Relaxed surfaces of Y2HgO4 (C2/m)

Miller indices refer to the conventional cell with roughly a = 13.6 Å, b = 3.6 Å, c = 10.1 Å, beta = 122.7°. A slab's termination, or an adsorbate's site, needn't be the most stable one. Unless it was free, the lattice is the bulk crystal's, which may come from another functional.

A (001) slab (4 Hg, 16 O and 8 Y atoms), relaxed in r2SCAN:
28
Lattice="3.6105 0 0 -1.8052 6.7798 0 0 0 31.3373" pbc="T T F"
O 1.805 5.663 7.746
Hg 0 0.762 8.397
Y 0 4.818 8.97
O 0 2.506 9.374
O 1.805 4.396 10.203
O 0 6.623 10.48
Y 1.805 2.286 11.03
Y 1.805 5.936 11.782
O 0 1.565 12.293
O 1.805 3.79 12.738
O 0 5.759 13.298
Y 0 3.538 13.959
Hg 1.805 0.683 14.305
O 1.805 2.447 15.211
O 0 4.333 16.127
Hg 0 6.096 17.032
Y 1.805 3.242 17.378
O 1.805 1.021 18.039
O 0 2.99 18.599
O 1.805 5.215 19.044
Y 0 0.844 19.555
Y 0 4.493 20.307
O 1.805 0.156 20.858
O 0 2.384 21.135
O 1.805 4.274 21.963
Y 1.805 1.962 22.368
Hg 1.805 6.018 22.94
O 0 1.117 23.591

A (100) slab (4 Hg, 16 O and 8 Y atoms), relaxed in r2SCAN:
28
Lattice="3.6105 0 0 0 10.0484 0 0 0 25.9351" pbc="T T F"
O 0 9.166 7.771
O 1.805 2.302 8.206
Hg 0 7.285 8.428
Y 1.805 0.136 8.738
Y 0 3.136 9.132
O 0 5.504 9.371
O 0 0.935 10.05
O 1.805 8.473 10.366
O 1.805 3.712 10.66
Y 1.805 5.974 11.042
Hg 1.805 2.01 11.736
Y 0 9.095 11.679
O 0 6.873 11.959
O 1.805 0.236 12.661
O 1.805 5.322 13.274
O 0 8.733 13.976
Hg 1.805 3.548 14.199
Y 0 6.511 14.256
Y 1.805 9.632 14.894
O 1.805 1.846 15.275
O 1.805 7.134 15.569
O 0 4.624 15.885
O 0 0.054 16.564
Y 0 2.422 16.803
Y 1.805 5.422 17.197
Hg 0 8.321 17.507
O 1.805 3.256 17.729
O 0 6.44 18.164

A (201) slab (6 Hg, 24 O and 12 Y atoms), relaxed in r2SCAN:
42
Lattice="3.6105 0 0 1.8052 14.8318 0 0 0 28.0771" pbc="T T F"
Hg 1.805 9.584 7.843
O 1.805 11.581 7.842
O 1.805 7.653 8.346
Y 3.61 12.125 9.122
O 3.61 14.318 9.353
Y 3.61 7.663 9.828
O 3.61 9.974 10.132
Y 1.805 14.758 10.519
O 1.805 12.408 10.655
O 1.805 7.983 11.108
Hg 3.61 3.986 11.404
O 3.61 5.963 11.417
O 3.61 2.005 11.596
Y 1.805 10.11 11.618
O 3.61 14.738 12.133
Hg 3.61 12.794 12.606
O 3.61 10.817 12.931
Y 1.805 6.67 12.951
Y 1.805 1.821 13.337
O 1.805 8.868 13.594
O 1.805 4.373 13.703
O 3.61 6.753 14.375
O 3.61 2.257 14.483
Y 3.61 9.305 14.74
O 1.805 0.309 15.147
Y 3.61 4.456 15.126
Hg 3.61 13.163 15.471
O 3.61 11.219 15.944
Y 3.61 1.016 16.459
O 1.805 9.121 16.481
O 1.805 5.163 16.66
Hg 1.805 7.14 16.673
O 3.61 3.143 16.969
O 1.805 13.549 17.422
Y 1.805 11.199 17.558
O 1.805 1.152 17.945
Y 1.805 3.462 18.249
O 3.61 11.639 18.724
Y 3.61 13.832 18.955
O 3.61 3.473 19.732
Hg 3.61 1.542 20.234
O 1.805 14.376 20.235

A (111) slab (8 Hg, 32 O and 16 Y atoms), relaxed in r2SCAN:
56
Lattice="7.016 0 0 -2.7394 9.7835 0 0 0 26.2922" pbc="T T F"
O -0.326 4.884 7.613
Hg 5 3.802 7.678
O 3.255 2.826 7.907
O 0.459 8.581 7.907
O 3.594 6.083 8.285
Y -0.958 6.98 8.449
Y 1.77 4.509 8.545
Y 2.584 0.719 8.726
Y 2.506 7.972 8.894
O -2.228 8.823 9.078
O 0.998 2.501 9.35
Hg 6.293 1.511 9.387
O 1.006 6.412 9.39
O 4.656 0.407 9.567
O -1.317 6.553 10.695
O 2.301 4.429 10.841
Hg 4.033 5.447 10.762
O 2.297 0.534 10.876
O 2.729 7.862 11.162
Y -1.951 8.724 11.372
Y 0.806 6.236 11.558
Y 1.552 2.441 11.736
Y 1.586 9.761 11.877
O 6.655 0.82 12.1
Hg 5.321 3.257 12.444
O 0.035 4.247 12.401
O 0.093 8.169 12.361
O 3.686 2.142 12.585
O -2.243 8.289 13.708
Hg 3.137 7.174 13.848
O 1.349 2.262 13.931
O 1.407 6.183 13.891
O 1.803 9.611 14.193
Y -0.144 0.67 14.415
Y -0.11 7.99 14.556
Y 0.637 4.195 14.734
Y 3.393 1.707 14.92
O 5.729 2.569 15.13
O 1.885 0.113 15.416
Hg 4.425 4.984 15.53
O -0.859 6.002 15.451
O 2.759 3.878 15.597
O 6.541 0.241 16.725
O 0.436 4.019 16.902
O 0.444 7.93 16.943
Hg 2.165 8.92 16.906
O 3.67 1.608 17.214
Y 5.952 2.459 17.398
Y -1.142 9.712 17.567
Y -0.328 5.922 17.747
Y 2.4 3.451 17.843
O 4.864 4.348 18.007
O 0.983 1.85 18.385
O -1.813 7.605 18.385
Hg 3.458 6.629 18.614
O 1.768 5.547 18.679
